Relaxed point defects in TeF4 (P212121)

Each is one defect in a periodic cell, named by the atoms that it adds and removes. Nearby atoms may have rearranged, and its site needn't be the most stable one. Unless it was free, the lattice is the bulk crystal's, which may come from another functional.

O in place of one F atom (F63OTe16, charge -1), loosely relaxed in r2SCAN+rVV10:
80
Lattice="0 6.4434 -8.9732 0 6.4434 8.9732 9.7886 6.4434 0" pbc="T T T"
Te 4.162 9.598 -7.811
F 1.655 6.569 -7.292
F 9.214 13.996 -6.813
F 5.449 10.839 -6.686
F 3.247 9.781 -6.197
F 8.084 10.013 -6.218
Te 0.721 6.351 -5.702
F 1.401 8.033 -5.161
F 6.332 8.093 -5.15
F 2.393 5.671 -5.035
F 7.233 12.147 -4.935
F 4.903 10.301 -3.951
F 9.637 10.561 -3.95
F 8.693 14.384 -3.854
F 3.892 7.905 -3.82
Te 3.217 9.622 -3.331
Te 8.004 9.792 -3.311
F 0.776 6.272 -2.658
F 5.76 6.255 -2.718
F 5.624 12.707 -2.716
F 3.144 11.533 -2.367
F 3.039 5.351 -2.211
F 1.872 8.475 -2.178
F 6.81 8.478 -2.211
F 7.891 11.831 -2.225
F 6.685 14.925 -2.227
F 4.152 9.35 -1.734
F 8.953 9.621 -1.717
F 8.947 15.814 -1.742
Te 6.713 6.448 -1.123
Te 6.56 12.969 -1.121
Te 1.694 6.503 -1.05
F 0.971 11.278 -1.016
F 9.77 7.183 -0.892
F 1.026 4.808 -0.572
F 5.979 4.79 -0.612
F 5.897 11.264 -0.626
F 5.067 7.178 -0.48
F 4.876 13.667 -0.518
F 0.023 7.21 -0.448
F 2.513 2.44 0.541
F 2.533 8.865 0.553
F 7.353 8.916 0.552
F 3.439 11.253 0.63
F 7.348 15.359 0.586
F 8.422 17.763 0.639
F 3.47 4.839 0.678
F 8.365 11.316 0.73
Te 4.192 9.616 1.146
Te 9.066 9.62 1.168
Te 9.046 16.022 1.209
F 6.551 13.062 1.732
F 1.578 6.616 1.808
F 6.566 6.596 1.793
F 4.303 7.555 2.211
F 5.48 10.856 2.247
F 4.315 14.014 2.242
F 0.573 4.191 2.304
F 0.651 10.754 2.291
F 9.155 14.288 2.328
F 3.302 9.817 2.772
F 8.107 9.756 2.776
Te 5.644 12.846 3.349
Te 5.572 6.384 3.358
Te 0.857 6.435 3.59
F 1.521 8.161 3.841
F 2.567 5.666 3.857
F 6.23 8.086 3.863
F 7.322 12.138 3.947
F 9.738 10.3 5.023
F 4.963 10.418 5.083
F 8.764 14.608 5.112
F 3.807 8.057 5.285
Te 8.052 9.642 5.622
O 0.896 6.359 5.695
Te 3.209 9.817 5.668
F 1.771 8.87 6.721
F 7.96 11.643 6.704
F 4.094 9.583 7.299
Te 1.633 6.504 7.363

O in place of one F atom (F63OTe16, charge +1), loosely relaxed in r2SCAN+rVV10:
80
Lattice="0 6.4434 -8.9732 0 6.4434 8.9732 9.7886 6.4434 0" pbc="T T T"
Te 4.084 9.634 -7.757
F 5.532 10.796 -6.743
F 3.324 9.849 -6.06
Te 0.531 6.501 -5.57
F 1.484 8.077 -5.358
F 6.294 8.139 -5.326
F 7.425 12.14 -5.069
F 2.116 5.695 -4.849
F 8.814 14.567 -4.129
F 9.748 10.47 -3.975
F 3.956 8.07 -3.863
F 4.996 10.421 -3.892
Te 8.082 9.71 -3.352
Te 3.321 9.742 -3.291
F 5.765 12.845 -2.93
F 5.725 6.285 -2.734
F 0.292 6.624 -2.345
F 1.949 8.472 -2.261
F 7.841 11.634 -2.259
F 3.28 11.836 -2.29
F 6.872 15.08 -2.304
F 6.784 8.546 -2.233
F 2.707 5.78 -2.126
F 9.192 15.947 -2.045
F 9.051 9.496 -1.761
F 4.194 9.48 -1.679
Te 6.584 13.011 -1.266
Te 6.709 6.501 -1.173
Te 1.848 12.816 -1.138
Te 1.516 6.798 -0.96
F 1.316 11.047 -0.866
F 5.802 11.391 -0.73
F 4.931 13.814 -0.741
F 6.058 4.844 -0.573
F 0.848 5.077 -0.454
F 5.102 7.242 -0.488
O 9.536 14.316 -0.12
F 8.827 17.085 0.298
F 2.747 8.84 0.473
F 7.466 8.979 0.483
F 7.148 15.188 0.647
F 2.358 2.505 0.74
F 8.285 11.428 0.659
F 3.384 4.897 0.822
F 3.579 11.27 0.804
Te 9.088 9.787 1.081
Te 8.917 15.46 1.164
Te 4.306 9.59 1.267
F 6.363 12.95 1.635
F 6.681 6.55 1.672
F 1.304 12.453 1.778
F 1.512 6.845 1.896
F 0.746 9.501 1.89
F 9.288 7.694 2.114
F 4.374 7.467 2.179
F 4.188 14.028 2.179
F 0.622 4.548 2.272
F 8.802 13.988 2.36
F 5.511 10.766 2.492
F 8.202 16.361 2.629
F 8.184 9.915 2.703
F 3.278 9.691 2.819
Te 5.723 6.347 3.269
Te 5.554 12.874 3.314
Te 0.812 6.329 3.55
F 6.343 8.073 3.724
F 2.498 5.626 3.947
F 7.248 12.218 3.916
F 1.483 8.012 4.1
F 9.768 10.581 4.805
F 4.599 10.671 5.114
F 8.785 14.461 5.145
F 3.906 8.243 5.323
Te 8.11 9.8 5.473
Te 3.028 9.819 5.775
F 1.003 6.239 6.153
F 7.965 11.665 6.621
F 1.914 8.499 6.905
F 3.918 9.901 7.411
F 0.1 6.93 8.374

O in place of one F atom (F63OTe16, charge +3), loosely relaxed in r2SCAN+rVV10:
80
Lattice="0 6.4434 -8.9732 0 6.4434 8.9732 9.7886 6.4434 0" pbc="T T T"
Te 4.068 9.63 -7.814
F 1.441 6.28 -7.064
F 5.458 10.863 -6.75
F 8.008 10.136 -6.195
F 3.263 9.804 -6.142
Te 0.564 6.569 -5.45
F 6.385 8.173 -5.385
F 1.404 8.176 -5.078
F 7.34 12.249 -5.042
F 2.122 5.77 -4.702
F 4.925 10.513 -3.953
F 9.679 10.494 -3.988
F 4.131 8.081 -3.892
F 8.572 14.551 -3.903
Te 3.369 9.689 -3.278
Te 8.077 9.667 -3.338
F 5.691 6.13 -2.783
F 5.783 12.876 -2.83
F 6.806 8.331 -2.259
F 3.175 11.711 -2.298
F 3.053 5.705 -2.213
F 0.422 6.486 -2.245
F 7.848 11.627 -2.209
F 6.949 15.318 -2.236
F 2.212 8.155 -2.142
F 9.056 9.416 -1.776
F 4.311 9.499 -1.698
F 9.503 15.716 -1.418
Te 6.593 6.434 -1.191
Te 1.806 12.848 -1.171
Te 6.614 12.905 -1.172
Te 1.827 6.453 -1.029
F 1.221 4.659 -0.779
F 1.222 11.153 -0.667
F 0.125 0.632 -0.55
F 5.822 4.833 -0.558
F 5.045 7.265 -0.554
F 5.893 11.287 -0.631
F 4.966 13.692 -0.615
O 9.587 14.918 -0.234
F 7.525 8.956 0.396
F 8.605 17.557 0.427
F 2.676 8.843 0.493
F 8.569 11.412 0.518
F 2.39 2.442 0.629
F 7.093 15.466 0.615
F 3.343 4.896 0.744
F 3.523 11.27 0.759
Te 9.146 9.684 1.048
Te 4.245 9.601 1.24
Te 8.772 15.92 1.248
F 6.517 13 1.615
F 6.62 6.591 1.653
F 1.381 6.676 1.767
F 0.614 9.963 1.945
F 4.283 7.459 2.112
F 4.275 14.03 2.118
F 8.885 14.253 2.066
F 9.261 7.788 2.265
F 0.681 4.391 2.403
F 5.49 10.87 2.416
F 8.124 10.001 2.582
F 3.267 9.734 2.833
Te 5.64 6.376 3.238
Te 5.616 12.912 3.258
Te 0.779 6.227 3.475
F 6.233 8.154 3.655
F 1.473 7.934 3.917
F 7.317 12.233 3.914
F 2.435 5.548 3.963
F 8.814 14.489 5.017
F 4.833 10.304 5.065
F 9.475 10.37 5.058
F 3.859 7.944 5.189
Te 7.661 9.788 5.196
Te 3.122 9.594 5.604
F 0.869 6.142 6.189
F 7.812 11.19 6.611
F 1.838 8.441 6.66
F 3.932 9.624 7.286

O in place of one F atom (F63OTe16, atomic moments summing to 0.8 μB), loosely relaxed in r2SCAN+rVV10:
80
Lattice="0 6.4434 -8.9732 0 6.4434 8.9732 9.7886 6.4434 0" pbc="T T T"
Te 4.139 9.642 -7.795
F 1.68 6.591 -7.25
F 9.234 14.049 -6.79
F 5.479 10.815 -6.68
F 3.255 9.796 -6.153
F 8.126 9.848 -6.246
Te 0.706 6.353 -5.672
F 6.334 8.072 -5.19
F 1.434 8.016 -5.131
F 2.353 5.613 -5.019
F 7.315 12.145 -5.029
F 9.761 10.316 -3.966
F 3.909 8.041 -3.889
F 4.832 10.436 -3.936
F 8.743 14.507 -3.893
Te 3.19 9.691 -3.348
Te 8.069 9.65 -3.348
F 0.595 6.214 -2.845
F 5.696 12.756 -2.821
F 5.692 6.299 -2.736
F 1.849 8.35 -2.26
F 3.075 11.687 -2.27
F 7.872 11.657 -2.281
F 2.942 5.628 -2.202
F 6.724 8.55 -2.218
F 6.745 14.989 -2.25
F 9.005 15.948 -1.787
F 4.065 9.432 -1.73
F 8.987 9.453 -1.735
Te 1.422 6.536 -1.198
Te 6.619 12.955 -1.207
Te 6.636 6.505 -1.141
Te 1.756 12.878 -1.14
F 1.018 4.732 -0.746
F 1.075 11.187 -0.687
F 5.861 11.312 -0.678
F 5.918 4.845 -0.611
F 4.966 13.72 -0.607
F 0.087 0.691 -0.537
F 5.001 7.249 -0.496
O 9.667 13.68 -0.476
F 2.528 8.874 0.515
F 7.429 8.871 0.534
F 7.422 15.266 0.529
F 2.467 2.476 0.588
F 8.341 11.272 0.613
F 8.392 17.656 0.568
F 3.427 4.882 0.749
F 3.477 11.274 0.689
Te 9.09 9.622 1.131
Te 9.077 15.991 1.147
Te 4.175 9.587 1.18
F 6.563 6.587 1.715
F 6.543 13.006 1.698
F 1.667 6.684 1.794
F 0.592 4.432 2.219
F 4.31 7.569 2.218
F 0.596 10.83 2.239
F 4.323 14.032 2.177
F 5.472 10.79 2.311
F 9.194 14.061 2.336
F 8.171 9.835 2.743
F 3.227 9.777 2.774
Te 5.639 6.39 3.324
Te 5.614 12.834 3.306
Te 0.747 6.39 3.382
F 6.302 8.094 3.798
F 1.434 8.059 3.947
F 7.273 12.112 3.943
F 2.426 5.655 3.969
F 9.726 10.458 4.983
F 4.714 10.544 5.07
F 3.86 8.164 5.236
F 8.727 14.378 5.196
Te 8.054 9.742 5.601
Te 3.077 9.794 5.719
F 0.854 6.261 6.209
F 7.915 11.716 6.697
F 1.878 8.511 6.81
F 3.994 9.728 7.341

O in place of one F atom (F63OTe16, charge +2, atomic moments summing to 0.9 μB), loosely relaxed in r2SCAN+rVV10:
80
Lattice="0 6.4434 -8.9732 0 6.4434 8.9732 9.7886 6.4434 0" pbc="T T T"
Te 4.095 9.704 -7.807
F 1.451 6.053 -7.032
F 5.567 10.778 -6.772
F 9.356 14.149 -6.798
F 8.181 10.006 -6.302
F 3.36 9.837 -6.089
Te 0.589 6.549 -5.452
F 6.259 8.121 -5.344
F 1.509 8.146 -5.248
F 7.448 12.129 -5.018
F 2.151 5.782 -4.625
F 8.816 14.56 -4.1
F 0.008 4.03 -3.958
F 3.939 8.051 -3.904
F 5.027 10.428 -3.948
Te 3.364 9.772 -3.377
Te 8.131 9.727 -3.305
F 5.73 12.762 -2.941
F 5.676 6.319 -2.731
F 0.361 6.609 -2.38
F 3.255 11.7 -2.317
F 6.805 15.006 -2.339
F 1.731 8.647 -2.151
F 6.835 8.568 -2.201
F 7.868 11.672 -2.232
F 9.069 15.97 -2.016
F 4.174 9.39 -1.76
F 2.919 6.387 -1.737
F 9.121 9.529 -1.725
Te 6.528 12.979 -1.272
Te 6.719 6.486 -1.199
Te 1.848 12.782 -1.11
Te 1.398 7.121 -0.92
F 1.241 11.055 -0.762
F 5.774 11.332 -0.764
F 4.851 13.767 -0.778
F 6.026 4.832 -0.619
F 0.168 0.561 -0.517
F 5.187 7.272 -0.427
F 1.012 5.358 -0.309
O 9.403 14.346 -0.136
F 2.71 8.506 0.279
F 8.699 17.128 0.29
F 7.523 8.917 0.479
F 8.341 11.377 0.603
F 2.36 2.58 0.697
F 3.512 11.16 0.68
F 7.07 15.186 0.696
F 3.433 4.979 0.865
Te 9.114 9.74 1.096
Te 4.311 9.509 1.161
Te 8.829 15.531 1.195
F 6.336 12.839 1.606
F 6.764 6.534 1.691
F 0.723 9.546 1.787
F 1.489 6.877 1.929
F 4.224 14.021 2.147
F 4.463 7.541 2.167
F 0.654 4.57 2.324
F 5.469 10.536 2.367
F 8.758 14.064 2.384
F 3.159 9.608 2.623
F 8.177 9.925 2.69
Te 5.786 6.346 3.268
Te 5.514 12.886 3.28
Te 0.805 6.288 3.559
F 6.404 8.058 3.749
F 7.197 12.203 3.889
F 2.482 5.584 3.974
F 1.523 7.965 4.15
F 9.709 10.557 4.811
F 4.59 10.542 4.956
F 8.816 14.474 5.173
F 3.983 8.119 5.324
Te 8.042 9.782 5.452
Te 3.026 9.675 5.627
F 0.964 6.172 6.215
F 7.918 11.672 6.53
F 1.983 8.412 6.858
F 3.812 10.047 7.281

One interstitial H atom (F64HTe16, charge +1), loosely relaxed in r2SCAN+rVV10:
81
Lattice="0 6.4434 -8.9732 0 6.4434 8.9732 9.7886 6.4434 0" pbc="T T T"
Te 4.178 9.62 -7.804
F 1.691 6.636 -7.241
F 5.482 10.839 -6.685
F 9.23 14.047 -6.737
F 3.239 9.843 -6.209
F 8.166 9.85 -6.229
Te 0.765 6.374 -5.647
F 1.455 8.052 -5.107
F 6.346 8.085 -5.144
F 2.427 5.652 -5.027
F 7.294 12.114 -5.041
F 4.819 10.405 -3.935
F 9.742 10.388 -3.941
F 3.878 8.024 -3.754
F 8.752 14.362 -3.831
Te 3.148 9.699 -3.328
Te 8.08 9.705 -3.329
F 0.817 6.24 -2.801
F 5.709 12.653 -2.751
F 5.833 6.293 -2.733
F 3.052 5.246 -2.255
F 7.94 11.656 -2.258
F 3.033 11.895 -2.304
F 6.756 14.901 -2.31
F 1.837 8.501 -2.234
F 6.665 8.55 -2.129
F 8.891 16.034 -1.77
F 8.981 9.441 -1.717
F 4.016 9.596 -1.682
Te 1.702 6.466 -1.175
Te 6.545 6.679 -1.055
Te 1.811 12.929 -1.068
Te 6.616 12.868 -1.137
F 1.004 4.79 -0.677
F 6.006 4.898 -0.698
F 0.032 7.198 -0.602
F 1.105 11.21 -0.647
F 5.929 11.2 -0.624
F 0.077 0.72 -0.538
F 4.841 7.266 -0.544
F 4.962 13.608 -0.537
F 2.518 2.471 0.529
F 7.418 15.364 0.513
F 3.503 4.861 0.641
F 2.49 8.927 0.59
F 7.379 8.876 0.568
F 8.402 17.761 0.617
F 3.48 11.327 0.72
F 8.358 11.274 0.67
Te 9.081 16.081 1.132
Te 4.155 9.635 1.209
Te 9.071 9.594 1.163
F 1.652 6.591 1.668
F 6.53 6.601 1.701
F 6.548 13.062 1.702
F 0.598 4.343 2.237
F 4.312 7.596 2.226
F 0.617 10.847 2.244
F 9.214 14.046 2.187
F 4.32 14.063 2.235
F 5.491 10.828 2.304
F 3.253 9.831 2.827
F 8.149 9.816 2.776
Te 0.727 6.395 3.273
Te 5.622 6.385 3.329
Te 5.642 12.851 3.32
F 1.418 8.067 3.801
F 6.355 8.073 3.803
F 2.387 5.685 3.917
F 7.31 12.123 3.921
F 9.719 10.306 4.974
F 3.955 8.058 5.109
F 4.827 10.473 5.066
F 8.747 14.434 5.198
Te 8.031 9.581 5.546
Te 3.204 9.694 5.663
F 0.742 6.164 6.296
H 9.209 12.329 6.511
F 8.25 12.056 6.568
F 1.912 8.291 6.734
F 4.102 9.45 7.278

One interstitial H atom (F64HTe16, charge -1), loosely relaxed in r2SCAN+rVV10:
81
Lattice="0 6.4434 -8.9732 0 6.4434 8.9732 9.7886 6.4434 0" pbc="T T T"
Te 4.22 9.582 -7.877
F 1.579 6.825 -7.276
F 5.52 10.729 -6.731
F 3.223 9.844 -6.324
Te 0.689 6.455 -5.677
F 6.196 8.167 -5.273
F 2.413 5.808 -5.119
F 1.305 8.174 -5.115
F 7.21 12.082 -5.1
F 4.754 10.397 -4.02
F 9.787 10.494 -3.998
F 3.799 8.011 -3.855
Te 8.105 9.779 -3.43
F 0.127 10.425 -3.359
Te 3.106 9.695 -3.341
F 8.854 14.512 -3.286
F 5.756 6.303 -2.887
F 0.905 6.219 -2.776
F 5.639 12.601 -2.816
F 6.725 8.536 -2.389
F 7.935 11.751 -2.368
F 3.15 5.28 -2.297
F 3.03 11.705 -2.282
F 1.855 8.492 -2.182
F 6.624 14.752 -2.089
F 4.073 9.484 -1.761
F 8.985 9.495 -1.827
Te 6.63 6.629 -1.249
Te 6.552 12.871 -1.201
Te 1.794 13.034 -1.203
Te 1.786 6.439 -1.148
F 9.076 15.967 -1.134
F 6.104 4.834 -0.852
F 1.15 4.737 -0.69
F 4.834 7.154 -0.705
F 5.847 11.147 -0.749
F 1.076 11.385 -0.657
F 0.142 0.858 -0.6
F 4.85 13.538 -0.59
F 0.104 7.091 -0.544
F 7.267 8.887 0.289
F 2.561 2.486 0.415
H 0.008 2.839 0.481
F 8.333 11.345 0.458
F 3.629 4.85 0.563
F 2.444 8.999 0.59
F 3.508 11.371 0.725
F 7.388 15.361 0.691
F 8.369 17.755 0.72
Te 4.175 9.647 1.12
Te 9.088 16.079 1.148
Te 8.547 9.741 1.478
F 6.445 6.568 1.643
F 6.433 13.063 1.615
F 1.655 6.507 1.694
F 4.27 7.634 2.173
F 5.608 10.733 2.189
F 0.652 11.005 2.218
F 9.191 13.89 2.169
F 4.225 14.009 2.198
F 9.053 7.599 2.277
F 0.38 4.445 2.381
F 3.341 9.893 2.777
F 8.256 16.274 2.836
Te 0.731 6.413 3.325
Te 5.546 6.358 3.264
Te 5.602 12.878 3.278
F 1.473 8.129 3.659
F 6.28 7.999 3.781
F 7.347 12.339 3.805
F 2.428 5.679 3.913
F 7.997 9.857 4.106
F 4.962 10.402 5.008
F 8.794 14.545 5.001
F 3.869 8.034 5.132
Te 3.249 9.764 5.602
Te 8.18 9.785 6.016
F 0.913 6.433 6.136
F 1.891 8.667 6.71
F 8.116 12.204 6.667
F 4.17 9.499 7.209

One interstitial H atom (F64HTe16, atomic moments summing to 0.7 μB), loosely relaxed in r2SCAN+rVV10:
81
Lattice="0 6.4434 -8.9732 0 6.4434 8.9732 9.7886 6.4434 0" pbc="T T T"
Te 4.207 9.606 -7.8
F 1.677 6.619 -7.219
F 5.509 10.836 -6.681
F 9.214 14.022 -6.73
F 3.286 9.823 -6.195
F 8.149 9.936 -6.22
Te 0.757 6.365 -5.627
F 6.295 8.096 -5.188
F 1.414 8.047 -5.086
F 2.429 5.671 -5.013
F 7.274 12.133 -4.972
F 4.903 10.34 -3.897
F 9.656 10.522 -3.949
F 3.88 7.961 -3.766
F 8.66 14.315 -3.798
Te 3.207 9.673 -3.282
Te 8.015 9.803 -3.322
F 0.839 6.272 -2.759
F 5.809 6.28 -2.746
F 5.705 12.656 -2.714
F 3.156 11.582 -2.264
F 3.089 5.344 -2.193
F 1.831 8.53 -2.174
F 6.712 8.513 -2.187
F 7.963 11.782 -2.194
F 6.72 14.889 -2.226
F 8.895 15.968 -1.756
F 4.119 9.381 -1.673
F 8.949 9.504 -1.738
Te 1.709 6.513 -1.124
Te 6.667 6.598 -1.126
Te 6.598 12.9 -1.091
Te 1.918 12.984 -1.125
F 1.049 11.326 -0.836
F 6.12 4.833 -0.734
F 0.219 0.829 -0.572
F 1.023 4.828 -0.636
F 0.012 7.213 -0.571
F 5.934 11.2 -0.624
F 4.99 7.178 -0.492
F 4.897 13.596 -0.531
F 2.543 2.474 0.543
F 7.366 8.862 0.536
F 2.505 8.876 0.605
F 7.38 15.42 0.554
F 3.549 4.849 0.653
F 3.474 11.25 0.705
F 8.378 11.267 0.705
F 8.44 17.818 0.657
Te 4.178 9.582 1.21
Te 9.071 9.563 1.16
Te 9.075 16.097 1.153
F 1.613 6.553 1.679
F 6.519 13.049 1.702
F 6.543 6.615 1.775
F 4.274 7.516 2.248
F 4.289 14.001 2.233
F 9.196 14.174 2.193
F 0.611 4.203 2.256
F 0.652 10.791 2.271
F 5.491 10.812 2.278
F 3.289 9.782 2.833
F 8.109 9.772 2.756
Te 0.682 6.367 3.304
Te 5.62 12.838 3.33
Te 5.591 6.363 3.363
F 1.401 8.013 3.832
F 2.32 5.626 3.928
F 6.255 8.069 3.867
F 7.319 12.156 3.907
F 9.68 10.203 4.944
F 5.024 10.382 5.111
F 8.671 14.59 5.062
F 3.838 8.029 5.277
Te 7.997 9.568 5.584
F 0.416 6.215 5.714
Te 3.255 9.788 5.691
H 9.245 12.362 6.115
F 8.205 11.949 6.549
F 1.858 8.876 6.774
F 4.178 9.553 7.311

Sb in place of one Te atom (F64SbTe15, charge -1), loosely relaxed in r2SCAN+rVV10:
80
Lattice="0 6.4434 -8.9732 0 6.4434 8.9732 9.7886 6.4434 0" pbc="T T T"
Te 4.188 9.655 -7.837
F 1.609 6.594 -7.474
F 4.267 7.674 -6.745
F 5.503 10.867 -6.704
F 3.247 9.931 -6.256
Sb 0.861 6.437 -5.673
F 2.63 5.724 -5.153
F 1.573 8.176 -5.156
F 6.24 8.089 -5.112
F 7.296 12.089 -4.968
F 4.784 10.412 -3.95
F 9.733 10.371 -3.935
F 8.799 14.509 -3.838
F 3.866 8.009 -3.745
Te 3.118 9.686 -3.323
Te 8.058 9.69 -3.344
F 0.822 6.248 -2.789
F 5.667 6.259 -2.719
F 5.686 12.678 -2.719
F 3.046 5.265 -2.28
F 1.811 8.506 -2.2
F 6.722 8.498 -2.223
F 2.967 11.711 -2.216
F 7.913 11.687 -2.23
F 6.783 14.89 -2.234
F 8.967 9.45 -1.736
F 4.048 9.504 -1.71
F 8.96 15.962 -1.719
Te 1.726 6.459 -1.174
Te 6.632 6.503 -1.14
Te 1.671 12.923 -1.08
Te 6.613 12.89 -1.109
F 1.04 4.777 -0.68
F 5.965 4.809 -0.626
F 0.052 7.154 -0.562
F 0.976 11.236 -0.635
F 5.888 11.219 -0.625
F 4.952 7.196 -0.51
F 9.77 7.203 -0.54
F 4.944 13.624 -0.515
F 2.533 2.513 0.498
F 2.53 8.826 0.527
F 3.518 4.897 0.601
F 7.327 8.942 0.559
F 8.309 11.384 0.63
F 7.279 15.368 0.574
F 3.432 11.237 0.652
F 8.389 17.749 0.738
Te 4.175 9.582 1.159
Te 9.009 9.657 1.166
Te 9.03 16.023 1.164
F 1.673 6.615 1.777
F 6.613 6.615 1.78
F 6.475 13.06 1.762
F 4.352 7.55 2.222
F 9.205 7.913 2.217
F 0.627 10.512 2.224
F 9.195 13.986 2.226
F 0.574 4.417 2.289
F 5.41 10.84 2.276
F 8.047 10.02 2.734
F 3.241 9.736 2.765
F 8.109 16.212 2.786
Te 0.715 6.374 3.364
Te 5.65 6.382 3.362
Te 5.521 12.859 3.356
F 1.403 8.062 3.875
F 6.348 8.072 3.861
F 2.385 5.666 3.998
F 7.174 12.146 4.005
F 4.879 10.388 5.02
F 9.691 10.467 5.037
F 3.878 8.005 5.142
F 8.709 14.436 5.125
Te 3.186 9.696 5.625
Te 8.04 9.704 5.64
F 0.774 6.31 6.255
F 1.888 8.555 6.749
F 7.923 11.771 6.72
F 4.13 9.497 7.229

Sb in place of one Te atom (F64SbTe15, charge +1), loosely relaxed in r2SCAN+rVV10:
80
Lattice="0 6.4434 -8.9732 0 6.4434 8.9732 9.7886 6.4434 0" pbc="T T T"
Te 4.133 9.683 -7.844
F 1.778 6.611 -7.334
F 5.573 10.827 -6.793
F 4.319 7.774 -6.711
F 8.029 9.746 -6.186
F 3.305 10.047 -6.218
F 9.702 11.604 -6.159
Sb 0.718 6.826 -5.788
F 1.462 8.519 -5.44
F 6.375 8.041 -5.073
F 7.179 11.974 -5.015
F 1.975 5.973 -4.694
F 9.216 13.749 -4.428
F 3.94 8.008 -3.924
F 9.729 10.314 -3.872
F 4.892 10.408 -3.933
Te 8.074 9.643 -3.281
Te 3.237 9.66 -3.33
F 5.62 12.754 -2.817
F 5.776 6.206 -2.75
F 0.545 6.262 -2.396
F 1.984 8.326 -2.276
F 7.816 11.632 -2.299
F 6.807 15.007 -2.329
F 2.882 5.317 -2.209
F 3.045 11.607 -2.176
F 6.736 8.405 -2.082
F 9.241 15.354 -2.148
F 4.175 9.382 -1.745
F 8.971 9.49 -1.641
Te 6.547 12.911 -1.216
Te 6.622 6.493 -1.122
Te 1.701 12.823 -1.092
Te 1.722 6.518 -1.003
F 5.834 11.261 -0.685
F 0.014 0.661 -0.551
F 5.888 4.83 -0.624
F 0.994 11.141 -0.582
F 4.926 13.688 -0.574
F 5.063 7.241 -0.461
F 0.977 4.872 -0.385
F 0.184 7.432 -0.206
F 7.668 15.104 0.436
F 2.51 8.946 0.505
F 7.397 9.027 0.476
F 2.424 2.579 0.599
F 3.507 4.966 0.642
F 8.269 11.469 0.612
F 8.338 17.498 0.563
F 3.48 11.364 0.65
Te 9.046 9.82 1.044
Te 4.158 9.672 1.17
Te 9.096 15.923 1.293
F 6.602 6.607 1.685
F 6.487 13.094 1.724
F 1.723 6.735 1.894
F 9.198 7.635 2.019
F 0.521 4.57 2.239
F 4.359 7.724 2.202
F 5.454 10.848 2.32
F 9.147 14.043 2.3
F 3.15 9.927 2.728
F 8.151 9.885 2.68
Te 5.618 6.335 3.256
Te 5.583 12.869 3.338
Te 0.773 6.41 3.461
F 6.403 7.956 3.836
F 1.379 8.144 3.947
F 7.206 12.062 3.953
F 2.428 5.72 4.08
F 0.005 3.958 4.903
F 4.676 10.547 5.021
F 3.893 8.109 5.113
F 8.761 14.36 5.308
Te 8.169 9.534 5.459
Te 3.084 9.708 5.672
F 0.787 6.116 6.267
F 7.864 11.072 6.518
F 1.885 8.373 6.771
F 4.043 9.554 7.266

Sb in place of one Te atom (F64SbTe15, atomic moments summing to 0.8 μB), loosely relaxed in r2SCAN+rVV10:
80
Lattice="0 6.4434 -8.9732 0 6.4434 8.9732 9.7886 6.4434 0" pbc="T T T"
Te 4.157 9.675 -7.833
F 1.811 6.672 -7.369
F 5.489 10.833 -6.706
F 9.202 13.892 -6.727
F 3.23 9.886 -6.23
F 8.106 9.861 -6.2
Sb 0.865 6.452 -5.739
F 1.449 8.185 -5.151
F 6.339 8.054 -5.134
F 2.472 5.668 -4.994
F 7.271 12.124 -4.997
F 4.808 10.415 -3.958
F 9.713 10.424 -3.939
F 3.874 8.007 -3.831
F 8.792 14.473 -3.835
Te 3.147 9.679 -3.341
Te 8.056 9.705 -3.312
F 5.665 6.265 -2.761
F 0.777 6.243 -2.739
F 5.662 12.69 -2.743
F 2.974 11.68 -2.253
F 7.911 11.71 -2.253
F 3.011 5.238 -2.227
F 1.848 8.474 -2.222
F 6.748 8.484 -2.208
F 6.776 14.898 -2.212
F 4.082 9.474 -1.736
F 8.981 9.491 -1.706
F 8.996 15.945 -1.721
Te 6.599 6.473 -1.16
Te 1.704 6.475 -1.141
Te 1.721 12.932 -1.124
Te 6.598 12.906 -1.142
F 5.897 4.787 -0.665
F 0.997 4.805 -0.607
F 5.914 11.219 -0.643
F 0.995 11.273 -0.585
F 0.069 0.793 -0.499
F 0.044 7.212 -0.519
F 4.935 7.19 -0.532
F 4.934 13.629 -0.525
F 2.485 2.552 0.508
F 2.497 8.873 0.526
F 7.442 15.319 0.53
F 7.426 8.88 0.551
F 3.47 11.264 0.611
F 8.309 17.727 0.638
F 3.485 4.931 0.669
F 8.363 11.263 0.694
Te 4.165 9.594 1.144
Te 9.082 9.598 1.185
Te 9.048 16.082 1.184
F 1.613 6.621 1.744
F 6.537 6.626 1.75
F 6.531 13.045 1.71
F 4.294 7.605 2.241
F 4.339 14.116 2.229
F 9.172 14.095 2.222
F 0.557 4.388 2.289
F 5.455 10.815 2.258
F 0.502 11.02 2.346
F 3.206 9.835 2.73
F 8.157 9.746 2.797
Te 5.599 12.841 3.317
Te 0.691 6.418 3.351
Te 5.611 6.397 3.352
F 1.391 8.099 3.837
F 6.305 8.076 3.864
F 7.257 12.093 3.925
F 2.341 5.697 3.977
F 4.829 10.416 5.018
F 9.711 10.449 5.028
F 3.852 8.017 5.129
F 8.76 14.469 5.156
Te 3.163 9.701 5.644
Te 8.064 9.69 5.644
F 0.758 6.275 6.261
F 7.898 11.721 6.701
F 1.858 8.504 6.753
F 4.112 9.468 7.236
